Relaxed point defects in YB2 (P6/mmm)

Each is one defect in a periodic cell, named by the atoms that it adds and removes. Nearby atoms may have rearranged, and its site needn't be the most stable one. Unless it was free, the lattice is the bulk crystal's, which may come from another functional.

Pa in place of one Y atom (B36PaY17), relaxed in r2SCAN:
54
Lattice="4.9484 -2.857 -7.7318 0 5.7139 -7.7318 4.9484 2.857 7.7318" pbc="T T T"
Y 4.948 2.857 -11.599
B 4.948 -0.952 -9.661
B 4.948 0.96 -9.667
B 3.299 1.905 -9.666
B 6.598 1.905 -9.666
B 3.306 3.805 -9.667
B 6.591 3.805 -9.667
B 1.649 4.762 -9.661
B 4.948 4.761 -9.666
B 8.247 4.762 -9.661
Y 3.305 -0.01 -7.732
Y 1.644 2.867 -7.732
Y 4.948 2.857 -7.737
B 4.948 -0.953 -5.804
B 4.948 0.962 -5.796
B 3.3 1.905 -5.797
B 6.597 1.905 -5.797
B 3.308 3.804 -5.796
B 6.589 3.804 -5.796
B 1.649 4.762 -5.804
B 4.948 4.761 -5.797
B 8.248 4.762 -5.804
Y 3.299 0 -3.866
Y 6.598 0 -3.866
Y 1.649 2.857 -3.866
Y 4.948 2.857 -3.866
Y 8.247 2.857 -3.866
Y 3.299 5.714 -3.866
Y 6.598 5.714 -3.866
B 1.649 0.952 -1.927
B 4.948 0.953 -1.934
B 8.248 0.952 -1.927
B 3.308 1.91 -1.936
B 6.589 1.91 -1.936
B 3.3 3.809 -1.934
B 6.597 3.809 -1.934
B 4.948 4.752 -1.936
B 4.948 6.667 -1.927
Pa 0 0 0
Y 3.287 0 0
Y 6.61 0 0
Y 1.644 2.847 0
Y 4.948 2.857 0.005
Y 3.305 5.724 0
B 1.649 0.952 1.929
B 4.948 0.953 1.934
B 8.247 0.952 1.929
B 3.306 1.909 1.935
B 6.591 1.909 1.935
B 3.299 3.809 1.934
B 6.598 3.809 1.934
B 4.948 4.753 1.935
B 4.948 6.666 1.929
Y 4.948 2.857 3.867
